Relaxed point defects in ZnAlAsSe (R3m)

Each is one defect in a periodic cell, named by the atoms that it adds and removes. Nearby atoms may have rearranged, and its site needn't be the most stable one. Unless it was free, the lattice is the bulk crystal's, which may come from another functional.

One Se vacancy (Al12As12Se11Zn12, charge +2), relaxed in r2SCAN:
47
Lattice="-8.0209 2.3154 -6.5429 -2.0052 -8.104 -6.5429 -10.0261 1.1577 6.5429" pbc="T T T"
Al -10.027 -3.438 -9.75
As -12.025 -4.633 -9.026
As -8.028 -4.634 -9.034
Zn -12.466 -4.377 -6.727
Zn -7.568 -4.37 -6.741
Zn -10.025 -1.129 -6.58
Zn -16.047 -4.646 -6.527
Zn -8.034 2.311 -6.515
Se -16.03 -2.313 -5.679
Se -14.043 -5.819 -5.628
Se -6 -5.815 -5.65
Se -12.012 -2.293 -5.626
Se -8.036 -2.29 -5.647
Se -10.034 1.155 -5.64
Al -14.047 -5.759 -3.182
Al -6.013 -5.752 -3.219
Al -16.044 -2.313 -3.247
Al -12.077 -2.323 -3.186
Al -7.989 -2.329 -3.217
Al -4.002 -2.308 -3.216
Al -14.066 1.121 -3.182
Al -10.059 1.14 -3.207
Al -5.988 1.141 -3.206
Al -10.022 -5.783 -2.695
As -8.022 0.009 -2.48
As -7.975 -6.973 -2.435
As -14.062 -3.465 -2.418
As -5.996 -3.462 -2.422
As -2.004 -3.458 -2.439
As -10.028 -3.417 -2.432
As -16.049 -0.022 -2.413
As -12.041 -0.007 -2.435
As -3.997 -0.003 -2.438
Zn -8.023 -0.503 -0.18
Zn -14.006 -3.463 -0.001
Zn -10.037 -3.476 0.017
Zn -5.997 -3.46 -0.003
Zn -16.021 0.023 0.006
Zn -12.055 -0.016 -0.032
Zn -3.99 -0.017 -0.036
Se -12.032 -4.634 0.898
Se -14.041 -1.159 0.897
Se -10.059 -1.153 0.916
Se -5.992 -1.149 0.922
Se -16.048 2.32 0.899
Al -10.008 -1.181 3.362
As -10.056 1.141 4.123

One Se vacancy (Al12As12Se11Zn12, charge -2), loosely relaxed in r2SCAN:
47
Lattice="-8.0209 2.3154 -6.5429 -2.0052 -8.104 -6.5429 -10.0261 1.1577 6.5429" pbc="T T T"
Al -10.046 -3.504 -9.809
As -12.051 -4.601 -8.987
As -8.062 -4.628 -8.927
Zn -4.162 -4.657 -6.565
Zn -11.363 -4.503 -6.568
Zn -15.923 -4.662 -6.546
Zn -8.909 -4.559 -6.51
Zn -6.02 -1.16 -6.548
Zn -10.012 -1.107 -6.52
Se -13.828 -5.752 -5.691
Se -6.255 -5.716 -5.684
Se -16.076 -2.333 -5.66
Se -12.054 -2.237 -5.659
Se -8.021 -2.244 -5.586
Se -9.978 1.202 -5.615
Al -9.973 -6.129 -3.742
Al -14.008 -5.823 -3.261
Al -6.05 -5.802 -3.255
Al -11.993 -2.362 -3.23
Al -16.074 -2.343 -3.195
Al -4.026 -2.326 -3.187
Al -13.974 1.108 -3.206
Al -8.065 -2.247 -3.128
Al -6.057 1.15 -3.139
Al -9.968 1.165 -3.14
As -10.009 -3.688 -2.646
As -14.042 -3.495 -2.455
As -8.017 -6.991 -2.439
As -6.044 -3.472 -2.433
As -2.015 -3.504 -2.424
As -16.031 -0.016 -2.438
As -11.977 -0.05 -2.405
As -3.995 0.001 -2.425
As -8.015 0.062 -2.135
Zn -10.046 -3.545 -0.184
Zn -11.967 -6.943 -0.062
Zn -6.034 -3.45 -0.009
Zn -11.966 0.006 0.03
Zn -3.996 0.056 0.035
Zn -7.953 0.499 0.603
Se -12.088 -4.614 0.828
Se -14.028 -1.165 0.902
Se -9.993 -1.237 0.852
Se -5.985 -1.167 0.912
Se -15.998 2.312 0.931
Al -10.049 -1.209 3.289
As -9.984 1.123 4.04

One Se vacancy (Al12As12Se11Zn12, charge -1, atomic moments summing to 0.5 μB), relaxed in r2SCAN:
47
Lattice="-8.0209 2.3154 -6.5429 -2.0052 -8.104 -6.5429 -10.0261 1.1577 6.5429" pbc="T T T"
Al -10.034 -3.486 -9.786
As -12.019 -4.616 -8.959
As -8.086 -4.646 -8.875
Zn -4.134 -4.65 -6.554
Zn -15.97 -4.643 -6.565
Zn -11.511 -4.624 -6.513
Zn -6.045 -1.192 -6.546
Zn -10.008 -1.114 -6.528
Zn -8.794 -4.747 -6.424
Se -13.86 -5.744 -5.705
Se -6.222 -5.73 -5.659
Se -12.027 -2.285 -5.656
Se -16.083 -2.339 -5.625
Se -8.059 -2.336 -5.6
Se -9.962 1.208 -5.646
Al -9.97 -5.963 -3.651
Al -14.015 -5.803 -3.264
Al -6.029 -5.795 -3.223
Al -12.013 -2.342 -3.224
Al -4.02 -2.318 -3.191
Al -13.997 1.119 -3.212
Al -9.977 1.168 -3.179
Al -6.038 1.155 -3.163
Al -16.087 -2.346 -3.15
Al -8.047 -2.277 -3.143
As -10.018 -3.622 -2.585
As -8.027 -6.971 -2.469
As -14.045 -3.489 -2.442
As -6.028 -3.472 -2.41
As -2.005 -3.483 -2.43
As -16.041 -0.011 -2.433
As -11.987 -0.027 -2.426
As -3.989 0.009 -2.429
As -8.013 0.05 -2.228
Zn -11.948 -6.914 -0.087
Zn -10.026 -3.518 -0.127
Zn -6.031 -3.465 0.016
Zn -11.979 0.017 0.009
Zn -3.989 0.05 0.026
Zn -7.956 0.442 0.354
Se -12.066 -4.605 0.85
Se -9.971 -1.17 0.849
Se -14.03 -1.157 0.898
Se -5.999 -1.145 0.906
Se -16.012 2.3 0.913
Al -10.038 -1.186 3.289
As -9.97 1.155 4.003

One Se vacancy (Al12As12Se11Zn12, charge -3, atomic moments summing to 0.5 μB), relaxed in r2SCAN:
47
Lattice="-8.0209 2.3154 -6.5429 -2.0052 -8.104 -6.5429 -10.0261 1.1577 6.5429" pbc="T T T"
Al -10.065 -3.518 -9.754
As -8.04 -4.635 -8.957
As -12.016 -4.623 -8.804
Zn -15.998 -4.656 -6.638
Zn -4.099 -4.664 -6.558
Zn -6.059 -1.187 -6.555
Zn -8.741 -4.868 -6.51
Zn -10.009 -1.133 -6.51
Zn -11.243 -4.649 -6.175
Se -13.959 -5.754 -5.692
Se -16.069 -2.332 -5.677
Se -6.126 -5.757 -5.649
Se -12.042 -2.256 -5.648
Se -8.033 -2.327 -5.619
Se -9.984 1.193 -5.601
Al -10.151 -5.945 -3.948
Al -14.049 -5.818 -3.269
Al -6.011 -5.845 -3.198
Al -16.065 -2.334 -3.219
Al -12.001 -2.315 -3.223
Al -8.067 -2.26 -3.162
Al -4.032 -2.331 -3.192
Al -14.01 1.17 -3.221
Al -6.066 1.15 -3.183
Al -9.976 1.191 -3.118
As -10.03 -3.632 -2.601
As -8.124 -6.901 -2.544
As -14.039 -3.485 -2.453
As -16.046 -0.006 -2.452
As -6.041 -3.486 -2.438
As -2.013 -3.495 -2.423
As -12.014 -0.001 -2.407
As -4.021 -0.001 -2.422
As -8.009 0.044 -2.205
Zn -11.996 -6.935 -0.079
Zn -10.039 -3.485 -0.144
Zn -6.005 -3.466 -0.012
Zn -11.968 0.015 0.03
Zn -3.999 0.027 0.038
Zn -7.764 0.644 0.486
Se -12.065 -4.622 0.869
Se -14.036 -1.16 0.896
Se -9.983 -1.196 0.853
Se -5.979 -1.194 0.897
Se -16.032 2.298 0.895
Al -10.058 -1.174 3.277
As -10.008 1.157 4.026

One As vacancy (Al12As11Se12Zn12, charge +3), relaxed in r2SCAN:
47
Lattice="-8.0209 2.3154 -6.5429 -2.0052 -8.104 -6.5429 -10.0261 1.1577 6.5429" pbc="T T T"
Al -10.521 -3.199 -9.96
As -12.046 -4.689 -8.943
Zn -15.978 -4.652 -6.575
Zn -12.022 -4.59 -6.523
Zn -10.092 -1.179 -6.527
Zn -8.001 -4.621 -5.854
Se -14.016 -5.793 -5.677
Se -16.069 -2.331 -5.675
Se -10.059 1.142 -5.678
Se -10.047 -5.807 -5.644
Se -5.963 -5.822 -5.645
Se -12.061 -2.319 -5.642
Se -8.028 -2.254 -5.648
Al -15.563 -2.035 -3.398
Al -6.029 0.596 -3.413
Al -14.024 -5.802 -3.271
Al -10.074 1.132 -3.269
Al -10.057 -5.804 -3.18
Al -6.026 -5.799 -3.177
Al -12.004 -2.313 -3.203
Al -8.038 -2.319 -3.179
Al -4.01 -2.311 -3.192
Al -14.023 1.184 -3.199
As -8.035 -6.933 -2.437
As -14.004 -3.517 -2.41
As -10.025 -3.489 -2.436
As -6.011 -3.468 -2.446
As -1.979 -3.443 -2.406
As -12.044 -0.006 -2.434
As -8.081 0.015 -2.401
As -3.974 0.013 -2.406
As -16.068 0.056 -2.408
Zn -6.012 -3.469 -0.038
Zn -14.023 -3.416 -0.001
Zn -10.008 -3.403 -0.032
Zn -15.989 -0.014 0.002
Zn -12.018 0.007 -0.027
Zn -7.974 -0.023 0.018
Zn -4.064 -0.042 0.015
Zn -0.066 -0.039 -0.029
Se -12.003 -4.649 0.853
Se -6.028 -1.182 0.906
Se -14.014 -1.141 0.91
Se -10.019 -1.134 0.866
Se -16.046 2.351 0.857
Al -10.035 -1.134 3.272
As -10.05 1.148 4.109

One As vacancy (Al12As11Se12Zn12, charge -3), relaxed in r2SCAN:
47
Lattice="-8.0209 2.3154 -6.5429 -2.0052 -8.104 -6.5429 -10.0261 1.1577 6.5429" pbc="T T T"
Al -7.739 -6.467 -9.552
Al -9.473 -3.464 -9.549
As -11.814 -4.564 -8.965
Zn -8.186 -4.727 -7.348
Zn -4.032 -4.701 -6.592
Zn -16.093 -4.641 -6.574
Zn -6.087 -1.146 -6.589
Zn -11.995 -4.66 -6.539
Zn -19.975 -4.581 -6.491
Zn -9.976 -1.136 -6.521
Se -16.093 -2.34 -5.685
Se -14.039 -5.789 -5.63
Se -10.004 -5.776 -5.607
Se -6.064 -5.779 -5.647
Se -8.038 -2.366 -5.646
Se -12.06 -2.305 -5.638
Se -9.998 1.175 -5.592
Al -9.966 -5.751 -3.191
Al -5.901 -5.83 -3.238
Al -16.843 -2.775 -3.215
Al -12.171 -2.333 -3.188
Al -4.017 -2.317 -3.198
Al -8 -2.194 -3.236
Al -14.125 1.05 -3.187
Al -14.016 -5.779 -3.148
Al -9.948 1.203 -3.145
As -7.966 -7.016 -2.456
As -6.037 -3.485 -2.451
As -14.282 -3.44 -2.474
As -10.061 -3.387 -2.456
As -16.138 -0.227 -2.472
As -2.01 -3.427 -2.405
As -12.019 0.01 -2.426
As -3.976 -0.023 -2.407
As -7.854 0.156 -2.422
Zn -10.065 -3.508 -0.03
Zn -6.067 -3.503 -0.026
Zn -12.045 -0.009 0.013
Zn -8.029 0.045 0.002
Zn -3.968 0.031 0.02
Se -14.057 -1.172 0.896
Se -10.028 -1.157 0.915
Se -6.023 -1.186 0.905
Se -16.022 2.287 0.944
Se -12.046 -4.594 0.951
Al -10.008 -1.143 3.395
As -9.969 1.192 4.157

One As vacancy (Al12As11Se12Zn12, charge +1), relaxed in r2SCAN:
47
Lattice="-8.0209 2.3154 -6.5429 -2.0052 -8.104 -6.5429 -10.0261 1.1577 6.5429" pbc="T T T"
Al -9.773 -3.534 -9.789
As -11.875 -4.641 -8.992
Zn -15.996 -4.615 -6.597
Zn -12.032 -4.613 -6.576
Zn -10.078 -1.15 -6.588
Zn -7.989 -4.617 -5.93
Se -14.017 -5.781 -5.659
Se -16.1 -2.33 -5.666
Se -12.061 -2.317 -5.658
Se -10.031 1.154 -5.671
Se -10.037 -5.793 -5.634
Se -5.958 -5.829 -5.649
Se -8.028 -2.251 -5.648
Al -5.999 1.169 -3.287
Al -14.03 -5.774 -3.21
Al -9.994 -5.767 -3.163
Al -5.925 -5.811 -3.181
Al -16.358 -2.416 -3.224
Al -12.133 -2.309 -3.222
Al -8.018 -2.26 -3.185
Al -4.022 -2.343 -3.209
Al -14.076 1.099 -3.22
Al -10.054 1.162 -3.231
As -7.977 -6.986 -2.467
As -1.985 -3.508 -2.457
As -10.067 -3.417 -2.471
As -4.012 0.012 -2.452
As -14.194 -3.46 -2.444
As -6.037 -3.483 -2.432
As -16.109 -0.064 -2.428
As -12.048 0 -2.433
As -8.015 0.092 -2.426
Zn -10.023 -3.444 -0.061
Zn -12.041 -6.931 -0.039
Zn -6.047 -3.498 -0.006
Zn -14.009 -3.439 -0.03
Zn -4.028 -0.052 -0.036
Zn -15.994 0.003 -0.015
Zn -12.014 0.016 -0.01
Zn -8.01 -0.014 -0.004
Se -11.996 -4.633 0.868
Se -14.022 -1.151 0.901
Se -6.03 -1.184 0.884
Se -10.022 -1.141 0.888
Se -16.031 2.358 0.853
Al -10.038 -1.133 3.34
As -10.013 1.182 4.098

One As vacancy (Al12As11Se12Zn12, charge -1), loosely relaxed in r2SCAN:
47
Lattice="-8.0209 2.3154 -6.5429 -2.0052 -8.104 -6.5429 -10.0261 1.1577 6.5429" pbc="T T T"
Al -9.517 -3.369 -9.776
As -11.738 -4.597 -9.014
Zn -7.963 -5.37 -7.342
Zn -11.965 -4.639 -6.588
Zn -19.986 -4.58 -6.502
Zn -16.054 -4.597 -6.497
Zn -9.956 -1.196 -6.531
Zn -6.09 -1.058 -6.422
Se -8.003 -2.48 -5.77
Se -9.958 -5.812 -5.705
Se -6.014 -5.829 -5.658
Se -12.068 -2.305 -5.662
Se -14.01 -5.753 -5.635
Se -16.127 -2.264 -5.63
Se -9.952 1.119 -5.616
Al -8.061 -2.378 -3.338
Al -9.959 -5.767 -3.241
Al -5.863 -5.824 -3.205
Al -14.059 -5.714 -3.167
Al -4.028 -2.356 -3.202
Al -12.212 -2.301 -3.224
Al -16.646 -2.201 -3.172
Al -14.06 1.162 -3.176
Al -9.966 1.164 -3.177
Al -5.976 1.172 -2.828
As -14.363 -3.365 -2.471
As -10.126 -3.434 -2.512
As -7.946 -6.939 -2.399
As -6.055 -3.499 -2.441
As -2.001 -3.423 -2.417
As -8.027 -0.105 -2.422
As -3.935 -0.08 -2.384
As -12.032 0.022 -2.42
As -16.099 0.09 -2.338
Zn -10.061 -3.463 -0.094
Zn -14.099 -3.447 -0.05
Zn -6.058 -3.461 -0.006
Zn -12.043 0.027 0.016
Zn -8.071 -0.045 0.007
Zn -3.92 -0.046 0.038
Se -12.047 -4.563 0.872
Se -10.066 -1.161 0.933
Se -6.015 -1.156 0.922
Se -14.066 -1.124 0.906
Se -16.026 2.445 1.155
Al -10.06 -1.051 3.39
As -9.997 1.262 4.139

One As vacancy (Al12As11Se12Zn12, charge -2, atomic moments summing to 0.4 μB), relaxed in r2SCAN:
47
Lattice="-8.0209 2.3154 -6.5429 -2.0052 -8.104 -6.5429 -10.0261 1.1577 6.5429" pbc="T T T"
Al -9.507 -3.42 -9.657
Al -7.827 -6.603 -9.432
As -11.787 -4.577 -8.988
Zn -8.094 -5.042 -7.309
Zn -4.058 -4.653 -6.582
Zn -11.998 -4.648 -6.565
Zn -19.978 -4.58 -6.5
Zn -16.078 -4.635 -6.542
Zn -9.972 -1.166 -6.522
Zn -6.097 -1.103 -6.522
Se -9.999 -5.797 -5.656
Se -8.028 -2.441 -5.72
Se -16.115 -2.316 -5.664
Se -14.028 -5.779 -5.629
Se -6.048 -5.802 -5.646
Se -12.068 -2.308 -5.649
Se -9.975 1.149 -5.603
Al -8.022 -2.27 -3.29
Al -14.026 -5.757 -3.153
Al -9.954 -5.755 -3.215
Al -5.891 -5.825 -3.218
Al -16.748 -2.542 -3.203
Al -12.188 -2.317 -3.205
Al -4.026 -2.323 -3.2
Al -14.097 1.092 -3.186
Al -9.95 1.186 -3.159
As -14.31 -3.415 -2.467
As -10.085 -3.403 -2.487
As -7.957 -6.989 -2.432
As -6.046 -3.488 -2.444
As -2.009 -3.419 -2.409
As -16.117 -0.11 -2.421
As -12.022 0.016 -2.426
As -3.958 -0.036 -2.39
As -7.909 0.055 -2.437
Zn -10.063 -3.473 -0.063
Zn -6.064 -3.481 -0.013
Zn -12.044 0.004 0.011
Zn -8.047 -0.004 -0.013
Zn -3.946 -0.004 0.034
Se -12.042 -4.577 0.916
Se -10.043 -1.155 0.923
Se -6.019 -1.174 0.91
Se -14.068 -1.145 0.899
Se -16.023 2.365 1.044
Al -10.024 -1.107 3.394
As -9.969 1.221 4.145

One As vacancy (Al12As11Se12Zn12, charge -4, atomic moments summing to 0.4 μB), relaxed in r2SCAN:
47
Lattice="-8.0209 2.3154 -6.5429 -2.0052 -8.104 -6.5429 -10.0261 1.1577 6.5429" pbc="T T T"
Al -7.918 -6.291 -9.522
Al -9.411 -3.708 -9.525
As -11.882 -4.586 -8.978
Zn -8.101 -4.672 -7.399
Zn -12.011 -4.669 -6.56
Zn -16.1 -4.617 -6.565
Zn -9.955 -1.145 -6.57
Zn -19.99 -4.592 -6.523
Se -16.063 -2.329 -5.65
Se -14.055 -5.791 -5.627
Se -10.01 -5.775 -5.624
Se -6.046 -5.761 -5.64
Se -8.018 -2.35 -5.639
Se -12.034 -2.311 -5.639
Se -10.019 1.167 -5.613
Al -10.021 -5.784 -3.215
Al -5.926 -5.819 -3.227
Al -12.124 -2.346 -3.186
Al -3.968 -2.289 -3.154
Al -8.002 -2.221 -3.226
Al -14.11 1.095 -3.188
Al -14.067 -5.769 -3.141
Al -16.731 -2.709 -3.08
Al -9.981 1.185 -3.149
As -7.994 -6.974 -2.455
As -14.203 -3.426 -2.46
As -10.037 -3.435 -2.456
As -16.084 -0.164 -2.454
As -1.995 -3.552 -2.447
As -6.015 -3.473 -2.441
As -12.032 0.001 -2.434
As -7.909 0.109 -2.436
As -4.074 0.051 -2.446
Zn -14.026 -3.534 -0.034
Zn -10.044 -3.539 -0.023
Zn -6.056 -3.5 -0.016
Zn -16.088 0.04 -0.027
Zn -12.046 -0.014 0.009
Zn -8.048 0.043 -0.017
Zn -3.969 0.063 -0.026
Se -12.03 -4.624 0.945
Se -14.045 -1.164 0.915
Se -10.035 -1.178 0.915
Se -6.019 -1.162 0.901
Se -16.036 2.319 0.944
Al -10.026 -1.194 3.402
As -10.023 1.159 4.128

One Zn vacancy (Al12As12Se12Zn11, charge -2), relaxed in r2SCAN:
47
Lattice="-8.0209 2.3154 -6.5429 -2.0052 -8.104 -6.5429 -10.0261 1.1577 6.5429" pbc="T T T"
Al -10.016 -3.444 -9.825
As -12.013 -4.636 -8.995
As -8.023 -4.636 -8.988
Zn -12.027 -4.648 -6.572
Zn -7.997 -4.62 -6.565
Zn -16.113 -4.69 -6.526
Zn -10.035 -1.065 -6.526
Se -14.043 -5.783 -5.653
Se -10.01 -5.786 -5.659
Se -6.002 -5.792 -5.653
Se -8.019 -2.304 -5.655
Se -9.954 1.197 -5.661
Se -16.044 -2.323 -5.647
Se -12.03 -2.331 -5.647
Al -10.044 1.144 -3.281
Al -5.982 1.147 -3.282
Al -13.948 -5.852 -3.189
Al -10.113 -5.842 -3.194
Al -6.017 -5.805 -3.211
Al -16.036 -2.316 -3.197
Al -12.039 -2.333 -3.194
Al -8.033 -2.314 -3.213
Al -3.989 -2.306 -3.199
Al -14.052 1.154 -3.195
As -8.013 0.013 -2.454
As -8.036 -6.939 -2.432
As -14.035 -3.501 -2.421
As -10.023 -3.495 -2.431
As -6.011 -3.474 -2.44
As -1.985 -3.465 -2.419
As -16.062 0.01 -2.422
As -12.035 -0.006 -2.423
As -3.99 0.009 -2.417
Zn -13.932 -3.505 0.026
Zn -10.102 -3.512 0.019
Zn -6.017 -3.482 -0.008
Zn -12.025 -0.001 0.005
Zn -8.022 0.001 -0.031
Zn -3.929 -0.048 0.02
Zn -16.023 0.109 0.025
Se -12.018 -4.736 0.876
Se -14.045 -1.16 0.899
Se -10.019 -1.171 0.89
Se -6.02 -1.159 0.896
Se -16.128 2.38 0.877
Al -10.034 -1.054 3.354
As -10.017 1.16 4.29

One Al vacancy (Al11As12Se12Zn12, charge -3), loosely relaxed in r2SCAN:
47
Lattice="-8.0209 2.3154 -6.5429 -2.0052 -8.104 -6.5429 -10.0261 1.1577 6.5429" pbc="T T T"
Al -10.032 -3.488 -9.771
As -12.038 -4.63 -8.985
As -8.002 -4.623 -8.995
Zn -15.972 -4.646 -6.675
Zn -11.91 -4.703 -6.551
Zn -8.126 -4.692 -6.56
Zn -10.033 -1.189 -6.533
Zn -14.019 -1.146 -6.531
Se -14.017 -5.789 -5.628
Se -10.012 -5.785 -5.556
Se -6.029 -5.783 -5.636
Se -16.032 -2.317 -5.639
Se -12.03 -2.34 -5.623
Se -8.015 -2.333 -5.635
Se -10.046 1.144 -5.637
Al -13.967 -5.866 -3.151
Al -16.003 -2.298 -3.206
Al -4.027 -2.329 -3.183
Al -10.04 1.145 -3.185
Al -6.028 1.156 -3.228
Al -6.105 -5.851 -3.147
Al -11.905 -2.38 -3.134
Al -8.116 -2.369 -3.146
Al -14.025 1.295 -3.133
As -8.219 -6.796 -2.505
As -9.993 -3.727 -2.511
As -14.01 -3.49 -2.435
As -6.023 -3.482 -2.422
As -2.008 -3.491 -2.427
As -16.038 0.024 -2.434
As -12.046 -0.012 -2.432
As -8.02 -0.014 -2.444
As -4.024 0.001 -2.427
Zn -10 -3.422 -0.138
Zn -14.033 -3.495 -0.014
Zn -16.047 0.005 -0.012
Zn -11.983 0.019 -0.007
Zn -4.043 0 0.009
Zn -8.031 0.134 -0.011
Se -12.016 -4.641 0.887
Se -14.028 -1.162 0.909
Se -10.013 -1.157 0.918
Se -6.042 -1.144 0.92
Se -16.042 2.323 0.89
Al -10.053 -1.066 3.393
As -9.879 1.238 4.04
Zn -10.057 1.132 6.408

One Al vacancy (Al11As12Se12Zn12, charge -2, atomic moments summing to 0.5 μB), loosely relaxed in r2SCAN:
47
Lattice="-8.0209 2.3154 -6.5429 -2.0052 -8.104 -6.5429 -10.0261 1.1577 6.5429" pbc="T T T"
Al -10.035 -3.465 -9.756
As -12.067 -4.601 -8.994
As -8.025 -4.636 -8.99
Zn -15.983 -4.64 -6.675
Zn -11.907 -4.683 -6.57
Zn -8.142 -4.708 -6.557
Zn -4.026 -4.651 -6.546
Zn -20.03 -4.619 -6.529
Zn -10.028 -1.182 -6.533
Zn -6.033 -1.173 -6.539
Zn -14.024 -1.148 -6.53
Se -14.012 -5.776 -5.653
Se -10.041 -5.802 -5.557
Se -6.046 -5.786 -5.638
Se -8.031 -2.354 -5.639
Se -16.04 -2.32 -5.642
Se -12.029 -2.326 -5.635
Se -10.02 1.154 -5.643
Al -13.986 -5.755 -3.213
Al -6.145 -5.839 -3.165
Al -8.126 -2.41 -3.166
Al -16.034 -2.313 -3.215
Al -11.92 -2.345 -3.153
Al -4.021 -2.325 -3.198
Al -6.01 1.141 -3.216
Al -10.002 1.167 -3.182
Al -14.005 1.266 -3.15
As -8.268 -6.837 -2.504
As -10.053 -3.748 -2.509
As -8.008 -0.053 -2.452
As -6.029 -3.485 -2.422
As -14.018 -3.441 -2.426
As -1.985 -3.447 -2.426
As -16.003 -0.004 -2.42
As -12.014 0.006 -2.434
As -3.976 -0.002 -2.426
Zn -10 -3.432 -0.136
Zn -11.986 0.017 -0.007
Zn -4.022 0.003 0.01
Zn -7.997 0.126 -0.029
Se -12.022 -4.603 0.902
Se -14.026 -1.161 0.903
Se -9.996 -1.155 0.889
Se -6.016 -1.148 0.911
Se -16.012 2.304 0.9
Al -9.969 -1.134 3.329
As -9.984 1.181 4.145

One interstitial Se atom (Al12As12Se13Zn12, charge -2), relaxed in r2SCAN:
49
Lattice="-8.0209 2.3154 -6.5429 -2.0052 -8.104 -6.5429 -10.0261 1.1577 6.5429" pbc="T T T"
Al -10.086 -3.49 -9.674
As -12.169 -4.571 -9.033
As -8.018 -4.63 -8.982
Zn -7.481 -4.343 -6.693
Zn -12.197 -4.63 -6.632
Zn -9.961 -1.132 -6.581
Zn -13.847 -1.051 -6.487
Zn -8.083 2.275 -6.503
Zn -16.077 -4.581 -6.442
Se -5.573 -5.802 -5.82
Se -7.803 -1.941 -5.821
Se -10.684 -6.17 -5.667
Se -14.163 -5.772 -5.585
Se -11.919 -2.339 -5.618
Se -15.914 -2.246 -5.628
Se -10.055 1.131 -5.596
Se -8.223 -4.755 -4.511
Al -6.23 -5.674 -3.359
Al -8.024 -2.561 -3.364
Al -10.043 -5.799 -3.293
Al -14.017 -5.785 -3.168
Al -16.028 -2.306 -3.21
Al -11.976 -2.3 -3.17
Al -3.988 -2.303 -3.204
Al -13.997 1.2 -3.17
Al -6.061 1.113 -3.127
Al -9.997 1.174 -3.143
As -13.994 -3.441 -2.471
As -8.038 -0.153 -2.493
As -15.994 0.023 -2.47
As -1.993 -3.471 -2.442
As -12.008 0.015 -2.403
As -4.001 0.009 -2.442
As -8.071 -7 -2.267
As -10.095 -3.488 -2.274
As -5.931 -3.426 -2.341
Zn -13.707 -3.405 -0.084
Zn -8.104 -0.147 -0.092
Zn -15.819 0.25 -0.081
Zn -11.961 0.04 0.024
Zn -3.947 0.025 -0.039
Zn -9.988 -3.53 0.093
Se -13.969 -1.12 0.891
Se -5.981 -1.05 0.924
Se -11.925 -4.698 0.983
Se -10.074 -1.277 0.956
Se -16.05 2.436 0.989
Al -10.014 -1.143 3.374
As -10.037 1.151 4.188

One interstitial Se atom (Al12As12Se13Zn12, charge -1, atomic moments summing to 0.6 μB), relaxed in r2SCAN:
49
Lattice="-8.0209 2.3154 -6.5429 -2.0052 -8.104 -6.5429 -10.0261 1.1577 6.5429" pbc="T T T"
Al -10.081 -3.48 -9.684
As -12.149 -4.58 -9.021
As -8.015 -4.629 -9.01
Zn -7.431 -4.305 -6.748
Zn -12.142 -4.577 -6.617
Zn -9.954 -1.122 -6.579
Zn -16.017 -4.585 -6.44
Zn -8.068 2.292 -6.443
Se -5.592 -5.79 -5.801
Se -7.796 -1.96 -5.803
Se -14.083 -5.779 -5.584
Se -11.934 -2.306 -5.635
Se -15.918 -2.249 -5.64
Se -10.046 1.136 -5.581
Se -10.634 -6.146 -5.524
Se -8.377 -4.832 -4.662
Al -6.233 -5.735 -3.382
Al -8.081 -2.527 -3.381
Al -14.027 -5.796 -3.154
Al -16.027 -2.307 -3.221
Al -12.002 -2.302 -3.186
Al -4.014 -2.319 -3.23
Al -14.01 1.175 -3.187
Al -10.082 -5.822 -3.087
Al -6.046 1.113 -3.142
Al -10.006 1.171 -3.138
As -14.006 -3.452 -2.469
As -8.035 -0.127 -2.484
As -16.006 0.015 -2.465
As -5.999 -3.464 -2.435
As -2.014 -3.468 -2.44
As -12.017 0.008 -2.408
As -4.009 -0.013 -2.44
As -8.051 -7.016 -2.273
As -10.099 -3.466 -2.271
Zn -13.712 -3.402 -0.082
Zn -8.029 -0.132 -0.082
Zn -15.811 0.247 -0.076
Zn -5.882 -3.401 -0.017
Zn -11.97 0.033 0.012
Zn -3.934 0.023 -0.036
Zn -9.967 -3.477 0.104
Se -13.963 -1.119 0.877
Se -5.959 -1.084 0.905
Se -11.911 -4.661 0.975
Se -10.039 -1.204 0.959
Se -16.012 2.438 0.975
Al -10.025 -1.147 3.389
As -10.077 1.127 4.255

One interstitial As atom (Al12As13Se12Zn12, charge +1), loosely relaxed in r2SCAN:
49
Lattice="-8.0209 2.3154 -6.5429 -2.0052 -8.104 -6.5429 -10.0261 1.1577 6.5429" pbc="T T T"
Al -9.964 -3.552 -9.812
As -11.994 -4.636 -9.135
As -7.975 -4.713 -8.99
Zn -11.83 -4.45 -6.774
Zn -16.176 -4.523 -6.7
Zn -7.991 -4.663 -6.572
Zn -14.049 -1.194 -6.558
Zn -3.981 -4.718 -6.502
Zn -9.966 -1.21 -6.546
Zn -5.985 -1.239 -6.507
Zn -7.971 2.261 -6.414
Se -13.969 -5.503 -6.154
Se -6.014 -5.857 -5.683
Se -10.048 -5.778 -5.721
Se -16.079 -2.303 -5.655
Se -12.011 -2.266 -5.652
Se -7.995 -2.375 -5.635
Se -9.965 1.077 -5.602
Al -13.942 -5.102 -3.841
Al -10.111 -5.74 -3.307
Al -6.088 -5.91 -3.247
Al -8.024 -2.374 -3.207
Al -16.083 -2.307 -3.226
Al -11.975 -2.192 -3.22
Al -14.087 1.09 -3.171
Al -9.978 1.117 -3.166
Al -5.977 1.075 -3.183
Al -4.094 -2.594 -3.143
As -8.158 -6.988 -2.544
As -10.056 -3.46 -2.457
As -6.116 -3.654 -2.417
As -1.988 -3.614 -2.403
As -13.991 -3.275 -2.396
As -16.06 -0.058 -2.376
As -7.985 -0.069 -2.413
As -12.017 0.062 -2.372
As -4.245 -0.36 -2.152
Zn -10.018 -3.425 -0.045
Zn -8 -0.023 -0.001
Zn -12.017 0.044 0.084
Zn -3.99 -0.123 0.223
Se -11.967 -4.655 0.852
Se -14.02 -1.231 0.938
Se -10.008 -1.148 0.916
Se -15.959 2.244 0.928
Se -6.06 -1.23 0.952
As -12.19 0.772 3.172
Al -10.027 -1.251 3.366
As -9.961 1.046 4.25
